Relaxed structures from a DFT study of Sc on Si's site in SiC (P63mc)

They can include metastable forms and reference structures, such as a clean host or a free molecule. Learned potentials proposed many of the starting structures, and made any amorphous part.

A periodic cell (C48ScSi47, charge -1), relaxed in r2SCAN:
96
Lattice="0 0 10.0772 9.2335 5.3309 0 0 10.6619 0" pbc="T T T"
Si 3.079 5.331 0.005
Si 6.157 10.663 0.005
C 1.539 2.667 1.889
C 4.617 2.666 1.886
C 0 5.331 1.886
C 3.078 5.331 1.892
C 6.153 5.33 1.889
C 1.542 7.995 1.888
C 4.617 7.997 1.885
C 7.695 8 1.887
C 3.079 10.66 1.888
C 6.156 10.662 1.892
C 7.692 13.326 1.889
C -0.001 0 2.056
Si 3.075 1.775 2.516
Si 1.538 4.443 2.517
Si 4.615 4.441 2.517
Si 7.696 4.444 2.541
Si 3.078 7.108 2.516
Si 6.157 7.107 2.515
Si 9.232 7.103 2.541
Si 1.533 9.775 2.54
Si 4.616 9.773 2.517
Si 7.694 9.774 2.517
Si 6.153 12.438 2.517
Si 9.232 12.441 2.515
C -0.001 1.795 4.44
C 3.074 1.775 4.413
C 4.61 4.438 4.409
C 7.678 4.433 4.44
C 1.539 4.45 4.409
C -0.001 7.111 4.412
C 3.085 7.105 4.409
C 6.158 7.107 4.412
C 1.553 9.764 4.44
C 4.623 9.769 4.409
C 7.696 9.782 4.409
C 6.148 12.436 4.41
Si 1.539 2.677 5.039
Si 4.613 2.664 5.039
Si 0.001 5.336 5.039
Si 3.079 5.332 5.037
Si 6.146 5.326 5.039
Si 1.549 7.991 5.039
Si 4.621 7.995 5.039
Si 7.695 8.008 5.039
Si 3.087 10.656 5.039
Si 6.156 10.662 5.037
Si 7.685 13.322 5.039
Si 0 0 5.051
C 1.543 2.682 6.915
C 4.614 2.664 6.927
C 0 5.334 6.927
C 3.078 5.33 6.922
C 6.138 5.327 6.914
C 1.551 7.984 6.914
C 4.619 7.995 6.927
C 7.69 8.014 6.914
C 3.094 10.657 6.914
C 6.155 10.663 6.922
C 7.682 13.315 6.914
C -0.001 0 6.965
Si 1.576 0.909 7.551
Si 0.001 3.554 7.556
Si 3.081 3.558 7.565
Si 6.157 3.555 7.556
Si 1.544 6.215 7.565
Si 4.612 6.22 7.565
Si 7.657 6.242 7.55
Si 0.001 8.842 7.55
Si 3.078 8.885 7.556
Si 6.154 8.891 7.565
Si 7.693 11.546 7.565
Si 4.622 11.55 7.565
C 1.734 1.001 9.376
C 7.498 6.336 9.374
C 0.003 8.659 9.375
C 0.001 3.55 9.451
C 3.103 3.581 9.458
C 6.163 3.559 9.451
C 1.555 6.184 9.457
C 4.581 6.226 9.457
C 3.075 8.888 9.451
C 6.133 8.917 9.457
C 7.683 11.516 9.457
C 4.654 11.559 9.458
Sc 9.231 5.331 10.002
Si 1.568 2.682 10.067
Si 4.623 2.669 10.073
Si 0 5.325 10.072
Si 6.126 5.348 10.067
Si 1.542 7.962 10.066
Si 4.612 8 10.072
Si 7.665 8.017 10.066
Si 3.107 10.679 10.067
Si 7.694 13.294 10.068

A periodic cell (C48ScSi47, charge +1), relaxed in r2SCAN:
96
Lattice="0 0 10.0772 9.2335 5.3309 0 0 10.6619 0" pbc="T T T"
Si 1.569 2.67 0.004
Si 0.011 5.328 0.009
Si 3.091 5.323 0.02
Si 6.117 5.338 0.016
Si 1.581 7.961 0.017
Si 4.622 8.001 0.008
Si 7.688 8.046 0.017
Si 3.099 10.674 0.006
Si 6.159 10.671 0.022
Si 4.626 13.328 0.009
Si 7.688 13.283 0.016
C 1.541 2.664 1.894
C 0.003 5.33 1.892
C 3.079 5.327 1.898
C 6.154 5.328 1.898
C 1.547 7.992 1.899
C 4.621 7.995 1.891
C 7.697 8.001 1.899
C 3.079 10.658 1.895
C 6.156 10.66 1.899
C 4.619 13.325 1.89
C 7.695 13.323 1.898
C 9.231 15.989 2.02
Si 0.006 1.767 2.538
Si 1.541 4.439 2.526
Si 4.618 4.438 2.527
Si 0.007 7.106 2.526
Si 3.086 7.106 2.528
Si 6.16 7.11 2.526
Si 1.534 9.779 2.539
Si 4.617 9.772 2.526
Si 7.699 9.777 2.528
Si 3.079 12.436 2.523
Si 6.155 12.438 2.528
Si 7.703 15.107 2.545
C 1.535 4.444 4.413
C 4.609 4.433 4.413
C -0.001 7.107 4.417
C 3.085 7.099 4.415
C 6.156 7.103 4.417
C 9.231 7.119 4.437
C 1.548 9.763 4.439
C 4.618 9.765 4.414
C 7.693 9.78 4.415
C 3.072 12.433 4.416
C 6.146 12.432 4.414
C 7.679 15.092 4.44
Si 1.535 2.669 5.043
Si 3.071 5.325 5.041
Si 6.14 5.319 5.039
Si 1.543 7.989 5.037
Si 4.616 7.991 5.043
Si 7.691 8 5.036
Si 3.08 10.654 5.043
Si 6.149 10.655 5.042
Si 9.231 10.66 5.043
Si 4.605 13.318 5.044
Si 7.68 13.316 5.039
Si 9.226 5.326 5.051
C 1.54 2.674 6.919
C 0 5.332 6.93
C 3.078 5.324 6.924
C 6.134 5.32 6.915
C 1.56 7.979 6.913
C 4.62 7.992 6.93
C 7.692 8.019 6.912
C 3.089 10.653 6.919
C 6.152 10.662 6.925
C 4.611 13.32 6.931
C 7.678 13.31 6.915
C 9.23 15.988 6.981
Si 7.637 6.244 7.539
Si 9.228 14.152 7.539
Si 0.001 3.552 7.561
Si 3.074 3.551 7.568
Si 1.539 6.209 7.565
Si 4.603 6.217 7.565
Si 3.078 8.883 7.562
Si 6.148 8.888 7.565
Si 4.613 11.543 7.57
Si 7.688 11.536 7.566
Si 1.575 11.569 7.566
Si 6.146 14.207 7.556
C 7.452 6.381 9.369
C 0.022 8.593 9.368
C 1.702 11.639 9.395
C 0.008 3.555 9.454
C 3.098 3.573 9.457
C 1.557 6.187 9.453
C 4.582 6.228 9.455
C 3.087 8.884 9.455
C 6.14 8.913 9.453
C 7.688 11.509 9.456
C 4.641 11.55 9.459
C 6.167 14.218 9.451
Sc 9.18 5.301 9.963

A periodic cell (C48ScSi47, charge +1, atomic moments summing to 1.3 μB), relaxed in r2SCAN:
96
Lattice="0 0 10.0772 9.2335 5.3309 0 0 10.6619 0" pbc="T T T"
Si 1.562 2.741 0.033
Si 4.628 2.683 0.012
Si 3.081 5.346 0.02
Si 6.114 5.346 0.018
Si 1.565 7.961 0.024
Si 4.611 8.004 0.011
Si 7.67 8.038 0.02
Si 3.147 10.655 0.035
Si 6.159 10.665 0.02
Si 9.229 10.664 0.011
Si 7.672 13.292 0.019
C 1.538 2.675 1.905
C 4.618 2.675 1.891
C 3.076 5.338 1.898
C 6.153 5.34 1.9
C 1.541 8.002 1.902
C 4.614 8.005 1.893
C 7.693 8.007 1.901
C 3.079 10.668 1.906
C 6.153 10.669 1.897
C 9.232 10.668 1.893
C 7.693 13.333 1.899
C 0.002 0.008 1.997
Si 3.082 1.788 2.528
Si 1.537 4.456 2.531
Si 4.616 4.45 2.528
Si 7.702 4.456 2.537
Si 3.08 7.114 2.53
Si 6.152 7.117 2.529
Si 9.229 7.105 2.543
Si 1.527 9.784 2.545
Si 4.62 9.777 2.532
Si 7.693 9.783 2.529
Si 6.153 12.447 2.527
Si 9.232 12.443 2.527
C 3.075 1.784 4.419
C 4.612 4.447 4.416
C 7.686 4.446 4.443
C 1.536 4.456 4.418
C 3.082 7.114 4.418
C 6.155 7.115 4.421
C 9.232 7.123 4.445
C 1.545 9.776 4.445
C 4.62 9.777 4.418
C 7.694 9.786 4.418
C 6.149 12.445 4.415
C 9.232 12.447 4.419
Si 1.537 2.683 5.034
Si 4.613 2.672 5.039
Si 3.076 5.34 5.037
Si 6.146 5.335 5.039
Si 1.543 7.999 5.037
Si 4.617 8.002 5.044
Si 7.691 8.011 5.04
Si 3.085 10.665 5.034
Si 6.155 10.669 5.037
Si 9.231 10.672 5.043
Si 7.685 13.329 5.036
Si 9.231 5.337 5.06
C 1.542 2.698 6.918
C 4.615 2.674 6.928
C 3.076 5.34 6.922
C 6.135 5.333 6.92
C 1.554 7.99 6.919
C 4.617 8.005 6.933
C 7.688 8.024 6.921
C 3.1 10.663 6.918
C 6.155 10.67 6.921
C 9.232 10.671 6.932
C 7.677 13.32 6.916
C 9.232 5.336 7.009
Si 1.591 0.929 7.506
Si 7.634 6.257 7.549
Si 9.227 14.155 7.537
Si 3.085 3.573 7.554
Si 6.152 3.56 7.556
Si 1.539 6.218 7.561
Si 4.603 6.23 7.562
Si 3.079 8.89 7.557
Si 6.147 8.9 7.562
Si 9.229 8.897 7.557
Si 7.688 11.546 7.561
Si 4.628 11.562 7.554
C 1.832 1.068 9.359
C 3.103 3.584 9.45
C 7.482 6.352 9.388
C 0.001 8.62 9.379
C 4.642 11.573 9.449
C 6.164 3.567 9.453
C 1.543 6.196 9.453
C 4.579 6.234 9.455
C 3.07 8.894 9.455
C 6.13 8.915 9.454
C 9.229 8.886 9.456
C 7.679 11.52 9.455
Sc 0.035 10.674 9.915

A periodic cell (C48ScSi47, atomic moments summing to 0.7 μB), relaxed in r2SCAN:
96
Lattice="0 0 10.0772 9.2335 5.3309 0 0 10.6619 0" pbc="T T T"
Si 4.623 2.67 0.004
Si 0.007 5.322 0.002
Si 3.086 5.327 0.012
Si 6.108 5.343 0.011
Si 1.574 7.955 0.009
Si 4.613 8.008 0.002
Si 7.675 8.048 0.009
Si 6.155 10.671 0.011
Si 7.681 13.28 0.011
C 1.541 2.668 1.893
C 4.62 2.668 1.889
C 0.003 5.333 1.888
C 3.08 5.333 1.893
C 6.155 5.332 1.896
C 1.545 7.998 1.895
C 4.619 8 1.888
C 7.698 8.002 1.895
C 3.08 10.664 1.892
C 6.157 10.665 1.893
C 7.695 13.328 1.896
C 9.232 5.331 2.032
Si 0.003 1.769 2.542
Si 3.077 1.778 2.521
Si 1.54 4.443 2.521
Si 4.615 4.442 2.524
Si 7.702 4.448 2.548
Si 0.003 7.108 2.521
Si 3.083 7.109 2.523
Si 6.157 7.112 2.521
Si 1.533 9.782 2.542
Si 4.616 9.777 2.521
Si 7.696 9.779 2.522
Si 6.153 12.44 2.523
C 0.001 1.792 4.444
C 3.076 1.777 4.416
C 1.539 4.45 4.411
C 4.613 4.44 4.413
C 7.683 4.437 4.446
C 0.001 7.112 4.415
C 3.086 7.106 4.412
C 6.159 7.109 4.415
C 1.55 9.769 4.445
C 4.622 9.771 4.411
C 7.696 9.783 4.412
C 6.15 12.439 4.413
Si 1.541 2.676 5.041
Si 4.613 2.664 5.04
Si 0.002 5.336 5.038
Si 3.078 5.332 5.035
Si 6.147 5.328 5.038
Si 1.549 7.994 5.036
Si 4.621 7.998 5.038
Si 7.696 8.008 5.035
Si 3.087 10.66 5.04
Si 6.155 10.663 5.035
Si 7.687 13.323 5.037
Si 0 0.002 5.057
C 1.544 2.682 6.917
C 4.615 2.666 6.929
C 0.001 5.333 6.927
C 3.079 5.33 6.92
C 6.134 5.327 6.916
C 1.557 7.983 6.914
C 4.618 7.998 6.927
C 7.691 8.021 6.913
C 3.093 10.66 6.917
C 6.154 10.665 6.919
C 7.679 13.312 6.916
C -0.001 0.001 6.99
Si 7.643 6.251 7.534
Si 0 8.827 7.533
Si 1.586 0.917 7.561
Si 0.004 3.555 7.556
Si 3.081 3.559 7.563
Si 6.153 3.553 7.553
Si 1.544 6.212 7.558
Si 4.605 6.224 7.558
Si 3.081 8.89 7.556
Si 6.15 8.895 7.558
Si 7.691 11.539 7.558
Si 4.622 11.552 7.563
C 1.713 0.989 9.39
C 7.451 6.377 9.367
C 0.015 8.594 9.366
C 0.006 3.55 9.452
C 3.101 3.58 9.456
C 6.168 3.562 9.452
C 1.556 6.188 9.45
C 4.58 6.235 9.451
C 3.078 8.893 9.452
C 6.136 8.918 9.451
C 7.689 11.512 9.452
C 4.649 11.56 9.456
Sc 9.188 5.305 9.961
Si 1.57 2.677 10.076
Si 3.103 10.684 10.076

A periodic cell (C48ScSi47, charge -1), relaxed in r2SCAN:
96
Lattice="0 0 10.0772 9.2335 5.3309 0 0 10.6619 0" pbc="T T T"
Si 4.625 2.673 0.003
Si 0 5.324 0.005
Si 3.088 5.333 0.002
Si 6.162 5.335 0.005
Si 1.536 7.985 0.002
Si 4.608 8.004 0.003
Si 3.072 10.665 0.005
Si 6.144 10.665 0.003
Si 7.697 13.316 0.002
C 1.708 2.762 1.82
C 7.517 8.099 1.819
C 0.001 10.458 1.82
C 6.162 5.335 1.893
C 3.101 5.353 1.889
C 1.549 7.96 1.889
C 4.581 8.004 1.889
C 3.071 10.664 1.89
C 6.13 10.689 1.889
C 9.232 10.655 1.891
C 4.648 13.336 1.889
C 7.684 13.293 1.889
Si 3.1 1.797 2.507
Si 4.623 4.446 2.515
Si 1.567 4.451 2.507
Si 3.076 7.106 2.517
Si 6.126 7.129 2.508
Sc 9.227 7.105 2.513
Si 1.534 9.738 2.507
Si 4.606 9.777 2.514
Si 7.661 9.787 2.507
Si 6.154 12.439 2.517
Si 9.231 12.428 2.514
Si 7.698 15.07 2.508
C 3.079 1.78 4.413
C 1.543 4.441 4.413
C 4.617 4.443 4.411
C -0.001 7.106 4.411
C 3.077 7.107 4.41
C 6.152 7.112 4.413
C 1.536 9.768 4.412
C 4.615 9.774 4.411
C 7.689 9.774 4.412
C 6.155 12.439 4.41
C 7.696 15.1 4.414
C 9.232 7.107 4.613
Si 0.001 5.327 5.03
Si 3.079 5.332 5.034
Si 6.159 5.333 5.031
Si 1.54 7.994 5.033
Si 4.614 7.997 5.034
Si 3.074 10.663 5.03
Si 6.154 10.664 5.033
Si 4.619 13.327 5.034
Si 7.694 13.325 5.034
Si 1.539 2.665 5.067
Si 7.693 7.998 5.067
Si 0.001 10.66 5.067
C 0 5.328 6.922
C 3.084 5.336 6.92
C 6.159 5.332 6.923
C 1.541 7.988 6.919
C 4.609 7.999 6.92
C 3.076 10.662 6.922
C 6.149 10.667 6.919
C 4.625 13.33 6.92
C 7.693 13.319 6.92
C 1.56 2.677 6.955
C 7.674 8.009 6.956
C 0.001 10.637 6.956
Si 1.539 0.889 7.565
Si 0.002 3.552 7.565
Si 3.096 3.564 7.558
Si 1.542 6.213 7.556
Si 4.622 6.224 7.556
Si 7.698 6.221 7.565
Si 0.001 8.863 7.558
Si 3.073 8.885 7.556
Si 6.139 8.896 7.558
Si 7.693 11.545 7.556
Si 4.614 11.555 7.555
Si 6.162 14.217 7.556
C 3.106 3.569 9.431
C 0.001 8.853 9.43
C 6.128 8.902 9.43
C 1.539 0.889 9.456
C 0.001 3.553 9.456
C 1.543 6.211 9.451
C 4.624 6.227 9.451
C 7.698 6.221 9.457
C 3.07 8.886 9.45
C 7.692 11.542 9.45
C 4.612 11.558 9.45
C 6.166 14.218 9.451
Si 1.567 2.681 10.068
Si 7.665 8.014 10.067
Si 0.001 10.627 10.067

A periodic cell (C48ScSi47, atomic moments summing to 0.7 μB), relaxed in r2SCAN:
96
Lattice="0 0 10.0772 9.2335 5.3309 0 0 10.6619 0" pbc="T T T"
Si 4.627 2.675 0
Si 0.004 5.328 0.003
Si 3.092 5.334 0
Si 6.162 5.333 0.002
Si 3.077 10.666 0.004
C 1.687 2.751 1.826
C 7.46 8.143 1.798
C 0.009 10.402 1.804
C 0.003 5.324 1.89
C 6.165 5.335 1.892
C 3.1 5.351 1.886
C 1.549 7.963 1.885
C 4.577 8.012 1.883
C 3.072 10.667 1.89
C 6.128 10.687 1.884
C 4.644 13.334 1.885
C 7.688 13.285 1.884
Si 3.095 1.801 2.512
Si 1.57 4.446 2.512
Si 4.623 4.445 2.522
Si 0.004 7.095 2.522
Si 3.08 7.101 2.525
Si 6.107 7.12 2.523
Sc 9.181 7.086 2.481
Si 1.558 9.733 2.523
Si 4.605 9.783 2.522
Si 7.67 9.816 2.525
Si 6.153 12.444 2.525
Si 7.687 15.056 2.521
C 3.079 1.782 4.414
C 1.545 4.44 4.414
C 4.622 4.445 4.414
C 0.002 7.104 4.414
C 3.079 7.107 4.413
C 6.153 7.113 4.418
C 1.539 9.769 4.418
C 4.614 9.776 4.415
C 7.691 9.776 4.418
C 6.156 12.44 4.413
C 7.699 15.099 4.417
C 9.23 7.106 4.591
Si 4.617 2.666 5.037
Si 0.005 5.325 5.036
Si 3.08 5.33 5.037
Si 6.16 5.332 5.037
Si 1.54 7.993 5.038
Si 4.613 7.999 5.038
Si 3.075 10.668 5.037
Si 6.153 10.664 5.038
Si 7.696 13.323 5.038
Si 0.003 0.001 5.07
Si 1.537 2.663 5.064
Si 7.697 7.997 5.071
C 0.002 5.327 6.925
C 3.086 5.335 6.921
C 6.162 5.334 6.926
C 1.542 7.988 6.923
C 4.61 7.999 6.923
C 3.077 10.664 6.926
C 6.15 10.668 6.923
C 4.625 13.331 6.921
C 7.694 13.319 6.922
C 1.559 2.676 6.952
C 7.678 8.008 6.957
C 0.003 10.64 6.956
Si 1.541 0.892 7.564
Si 0.006 3.553 7.563
Si 3.095 3.563 7.556
Si 1.544 6.213 7.554
Si 4.621 6.223 7.554
Si 7.699 6.221 7.562
Si 0 8.865 7.553
Si 3.073 8.887 7.553
Si 6.14 8.894 7.553
Si 7.695 11.544 7.553
Si 4.614 11.557 7.554
Si 6.162 14.216 7.553
C 3.106 3.57 9.431
C 1.546 6.21 9.449
C 4.627 6.227 9.45
C 0.002 8.846 9.432
C 3.069 8.889 9.449
C 6.122 8.906 9.432
C 7.695 11.539 9.448
C 4.612 11.56 9.449
C 6.168 14.219 9.45
C 1.542 0.891 9.457
C 0.005 3.555 9.457
C 7.701 6.222 9.46
Si 7.67 8.021 10.041
Si 0.01 10.627 10.047
Si 1.573 2.684 10.07
Si 1.543 7.983 10.076
Si 4.604 8.003 10.074
Si 6.146 10.673 10.075
Si 7.696 13.312 10.075

A periodic cell (C92ScSi91, charge -1), relaxed in r2SCAN:
184
Lattice="1.5389 7.9964 10.0772 10.7724 7.9964 0 -9.2335 10.6619 0" pbc="T T T"
Si -3.087 5.348 0.002
Si 0 5.33 0.001
Si 3.086 5.349 0.005
Si -4.622 8.002 -0.001
Si -1.539 7.994 0.003
Si 1.532 7.997 0.004
Si 4.598 8 0.005
Si -3.061 10.656 0.004
Si 0.006 10.658 0.002
Si 3.078 10.659 0.003
Si 6.155 10.661 0
Si -4.612 13.33 0
Si -1.546 13.308 0.002
Si 4.627 13.312 0.003
C 1.54 2.669 1.89
C -0.001 5.332 1.891
C 3.079 5.336 1.894
C -4.619 7.997 1.889
C -1.539 7.996 1.892
C 1.537 7.998 1.893
C 4.613 7.996 1.894
C 7.692 7.993 1.887
C -6.153 10.661 1.891
C -3.074 10.656 1.893
C 0.003 10.662 1.891
C 3.079 10.662 1.892
C 6.158 10.659 1.891
C 9.233 10.664 1.889
C -4.617 13.325 1.891
C -1.543 13.322 1.891
C 1.54 13.329 1.888
C 4.622 13.325 1.892
C 7.693 13.331 1.891
C -3.078 15.991 1.887
C -0.002 15.989 1.888
C 3.08 15.991 1.889
C 1.539 18.658 2.065
Si -1.541 4.44 2.519
Si 1.539 4.441 2.521
Si -3.081 7.108 2.52
Si 0.001 7.108 2.525
Si 3.074 7.11 2.527
Si 6.158 7.107 2.518
Si -4.619 9.774 2.523
Si -1.536 9.773 2.523
Si 1.54 9.773 2.525
Si 4.619 9.773 2.521
Si 7.699 9.768 2.519
Si 10.773 9.769 2.542
Si -6.161 12.436 2.521
Si -3.079 12.435 2.521
Si 0.001 12.441 2.517
Si 3.078 12.442 2.517
Si 6.157 12.435 2.521
Si -4.616 15.102 2.517
Si -1.537 15.103 2.519
Si 1.539 15.11 2.518
Si 4.614 15.105 2.521
Si 0.005 17.77 2.541
Si 3.073 17.772 2.543
C 1.54 4.446 4.416
C 0.001 7.109 4.421
C 3.075 7.11 4.422
C -4.613 9.772 4.419
C -1.537 9.773 4.414
C 1.54 9.773 4.42
C 4.617 9.774 4.414
C 7.694 9.769 4.418
C -6.157 12.438 4.42
C -3.077 12.436 4.416
C 0.001 12.445 4.409
C 3.078 12.445 4.409
C 6.154 12.436 4.417
C 9.226 12.439 4.413
C -4.613 15.1 4.41
C -1.541 15.101 4.415
C 1.538 15.108 4.417
C 4.617 15.102 4.416
C 7.689 15.102 4.411
C -3.078 17.766 4.411
C -0.016 17.759 4.439
C 3.094 17.761 4.441
C 1.538 20.454 4.441
Si -0.007 5.327 5.034
Si -1.545 7.993 5.035
Si 4.622 7.994 5.035
Si -3.075 10.66 5.042
Si 0 10.669 5.033
Si 3.078 10.67 5.034
Si 6.156 10.659 5.042
Si 9.23 10.663 5.047
Si -4.616 13.324 5.04
Si -1.539 13.328 5.039
Si 1.539 13.332 5.038
Si 4.617 13.329 5.04
Si 7.691 13.327 5.04
Si -6.15 15.99 5.034
Si -3.077 15.991 5.038
Si -0.004 15.991 5.047
Si 3.08 15.992 5.047
Si 6.154 15.992 5.04
Si -1.542 18.653 5.047
Si 1.538 18.658 5.032
Si 4.621 18.656 5.048
Si 3.078 21.329 5.048
Si 1.538 7.997 5.066
C -3.075 10.661 6.93
C -0.002 10.678 6.909
C 3.08 10.679 6.91
C 6.154 10.662 6.931
C -4.612 13.323 6.927
C -1.54 13.331 6.926
C 1.54 13.33 6.927
C 4.618 13.332 6.928
C 7.691 13.325 6.929
C 10.759 13.315 6.91
C -6.143 15.983 6.911
C -3.076 15.993 6.927
C 0 15.989 6.934
C 3.076 15.991 6.934
C 6.15 15.995 6.928
C 9.219 15.985 6.91
C -4.603 18.654 6.911
C -1.538 18.657 6.933
C 1.542 18.658 6.929
C 4.622 18.66 6.936
C -0.006 21.32 6.933
C 3.082 21.325 6.936
C 1.538 7.996 6.973
Si -0.042 8.909 7.555
Si 3.118 8.91 7.556
Si 7.693 11.548 7.564
Si -1.539 11.557 7.562
Si 1.538 11.551 7.555
Si 4.617 11.557 7.563
Si -3.078 14.218 7.559
Si 0 14.215 7.56
Si 3.078 14.216 7.561
Si 6.155 14.22 7.56
Si 9.234 14.215 7.555
Si -7.695 16.832 7.556
Si -4.618 16.884 7.555
Si -1.539 16.88 7.56
Si 1.537 16.883 7.559
Si 4.613 16.882 7.562
Si 7.69 16.879 7.563
Si -3.073 19.545 7.565
Si 0.002 19.542 7.561
Si 3.079 19.546 7.562
Si 6.16 19.545 7.564
Si 1.534 22.205 7.564
Si 4.624 22.208 7.564
C 3.284 9.006 9.375
C 9.236 14.215 9.45
C 10.566 17.001 9.373
C 3.077 24.64 9.374
C -1.56 11.59 9.456
C 1.539 11.552 9.45
C 4.639 11.592 9.457
C -3.083 14.226 9.454
C 0 14.218 9.455
C 3.077 14.219 9.456
C 6.159 14.227 9.454
C -4.618 16.885 9.45
C -1.537 16.876 9.455
C 1.535 16.879 9.455
C 4.602 16.881 9.456
C 7.651 16.88 9.457
C -3.032 19.546 9.458
C 0.008 19.532 9.456
C 3.081 19.54 9.456
C 6.159 19.537 9.457
C -1.536 22.212 9.456
C 1.518 22.171 9.457
C 4.642 22.175 9.457
Sc 1.539 7.998 10
Si -0.031 10.683 10.067
Si 3.109 10.683 10.068
Si 7.698 13.33 10.075
Si 9.202 16.009 10.066
Si -4.584 18.677 10.069
Si 3.081 21.317 10.075
Si 1.538 23.95 10.067
Si 4.618 23.953 10.067

A periodic cell (C48ScSi47, net moment 1 μB), relaxed in HSE06:
96
Lattice="0 0 10.0772 9.2335 5.3309 0 0 10.6619 0" pbc="T T T"
Si 1.56 2.683 -0.001
Si 4.612 2.679 0.003
Si -0.001 5.32 0.003
Si 3.086 5.336 0.013
Si 6.126 5.363 0.001
Si 1.609 7.948 0.03
Si 4.624 8.008 0.001
Si 3.107 10.693 0.001
Si 6.146 10.669 0.011
Si 7.634 13.272 0.029
C 1.537 2.671 1.894
C 4.614 2.673 1.89
C -0.001 5.336 1.888
C 3.075 5.336 1.896
C 6.151 5.335 1.893
C 1.546 7.999 1.902
C 4.619 8.002 1.889
C 7.696 8.005 1.891
C 3.082 10.667 1.895
C 6.156 10.669 1.896
C 7.69 13.329 1.901
C -0.001 10.657 2.011
Si 3.073 1.782 2.522
Si 1.536 4.443 2.522
Si 4.614 4.447 2.523
Si 7.697 4.457 2.542
Si 0 7.107 2.523
Si 3.088 7.109 2.527
Si 6.159 7.113 2.52
Si 9.231 7.098 2.531
Si 1.534 9.788 2.541
Si 4.617 9.777 2.523
Si 7.693 9.776 2.521
Si 6.144 12.441 2.527
C -0.001 1.789 4.439
C 3.075 1.78 4.418
C 4.61 4.442 4.414
C 7.681 4.438 4.441
C 1.537 4.451 4.413
C 0 7.114 4.415
C 3.087 7.107 4.415
C 6.157 7.111 4.415
C 1.551 9.77 4.441
C 4.621 9.773 4.414
C 7.695 9.784 4.412
C 6.146 12.438 4.414
Si 0 0.002 5.048
Si 1.538 2.676 5.039
Si 4.611 2.668 5.041
Si 0 5.335 5.038
Si 3.078 5.332 5.038
Si 6.145 5.332 5.038
Si 1.552 7.993 5.029
Si 4.623 7.999 5.041
Si 7.695 8.009 5.037
Si 3.088 10.663 5.041
Si 6.155 10.664 5.038
Si 7.682 13.324 5.029
C 1.542 2.682 6.918
C 4.614 2.669 6.931
C 0 5.334 6.929
C 3.08 5.333 6.925
C 6.14 5.332 6.917
C 1.559 7.983 6.912
C 4.62 7.999 6.931
C 7.692 8.013 6.914
C 3.093 10.662 6.92
C 6.153 10.663 6.924
C 7.676 13.313 6.912
C 9.232 5.33 6.989
Si 0.001 8.832 7.482
Si 1.585 0.918 7.56
Si 0 3.554 7.558
Si 3.08 3.562 7.564
Si 6.152 3.562 7.553
Si 1.545 6.211 7.552
Si 4.613 6.224 7.566
Si 7.648 6.252 7.558
Si 3.086 8.892 7.555
Si 6.156 8.893 7.565
Si 7.69 11.54 7.553
Si 4.623 11.556 7.565
C 0.007 8.513 9.341
C 1.709 0.994 9.394
C 1.544 6.197 9.45
C 7.521 6.334 9.392
C 0.001 3.555 9.453
C 3.093 3.589 9.459
C 6.163 3.571 9.454
C 4.583 6.233 9.459
C 3.083 8.899 9.454
C 6.143 8.926 9.459
C 7.69 11.519 9.451
C 4.648 11.57 9.46
Sc 9.223 15.921 9.941
Si 7.67 8.021 10.074

A periodic cell (C48ScSi47, net moment 1 μB), relaxed in HSE06:
96
Lattice="0 0 10.0772 9.2335 5.3309 0 0 10.6619 0" pbc="T T T"
Si 1.582 2.677 -0.001
Si 0.012 5.329 0.001
Si 3.081 5.321 0.012
Si 6.08 5.311 0.025
Si 4.604 8.004 0.003
Si 7.684 8.077 0.025
Si 6.163 10.665 0.013
Si 4.627 13.32 0.002
Si 7.705 13.282 0.001
C 1.544 2.665 1.893
C 0.005 5.328 1.889
C 3.083 5.33 1.895
C 6.157 5.329 1.9
C 1.542 7.995 1.891
C 4.618 7.996 1.889
C 7.701 7.997 1.901
C 3.079 10.662 1.892
C 6.158 10.658 1.895
C 4.623 13.325 1.889
C 7.696 13.323 1.893
C 9.229 5.332 2.017
Si 0.01 1.766 2.545
Si 1.542 4.44 2.522
Si 4.613 4.436 2.526
Si 0.003 7.106 2.519
Si 3.076 7.108 2.521
Si 6.153 7.11 2.522
Si 1.531 9.778 2.535
Si 4.614 9.774 2.521
Si 7.698 9.779 2.526
Si 3.08 12.436 2.521
Si 6.157 12.436 2.522
Si 7.706 15.101 2.546
C 0.003 1.789 4.444
C 1.54 4.447 4.413
C 4.612 4.438 4.414
C 0.002 7.107 4.414
C 3.084 7.105 4.412
C 6.158 7.107 4.415
C 1.549 9.767 4.44
C 4.622 9.77 4.412
C 7.697 9.78 4.414
C 3.079 12.438 4.416
C 6.152 12.436 4.413
C 7.684 15.095 4.443
Si 1.544 2.674 5.04
Si 0.004 5.334 5.04
Si 3.078 5.331 5.036
Si 6.148 5.325 5.031
Si 1.547 7.992 5.037
Si 4.619 7.996 5.036
Si 7.698 8.006 5.03
Si 3.085 10.659 5.038
Si 6.156 10.662 5.036
Si 4.617 13.324 5.039
Si 7.691 13.319 5.039
Si 0.001 10.661 5.054
C 1.546 2.681 6.918
C 0.002 5.332 6.929
C 3.076 5.33 6.922
C 6.131 5.322 6.913
C 1.553 7.985 6.914
C 4.616 7.997 6.926
C 7.691 8.023 6.912
C 3.094 10.657 6.916
C 6.156 10.664 6.922
C 4.618 13.326 6.929
C 7.685 13.313 6.917
C 0.001 10.661 6.992
Si 7.647 6.247 7.488
Si 0.009 3.557 7.555
Si 3.086 3.558 7.563
Si 1.544 6.216 7.564
Si 4.604 6.223 7.552
Si 0.003 8.827 7.555
Si 3.076 8.887 7.557
Si 6.149 8.895 7.551
Si 4.623 11.55 7.563
Si 7.695 11.543 7.564
Si 1.589 11.577 7.559
Si 6.16 14.209 7.553
C 7.385 6.406 9.342
C 4.585 6.234 9.448
C 0.011 8.671 9.389
C 6.134 8.902 9.447
C 1.712 11.646 9.393
C 0.014 3.549 9.453
C 3.111 3.574 9.457
C 1.565 6.187 9.456
C 3.076 8.888 9.452
C 4.655 11.548 9.457
C 7.689 11.511 9.457
C 6.175 14.214 9.453
Sc 9.174 5.351 9.952
Si 1.549 7.961 10.075
Si 3.105 10.675 10.074
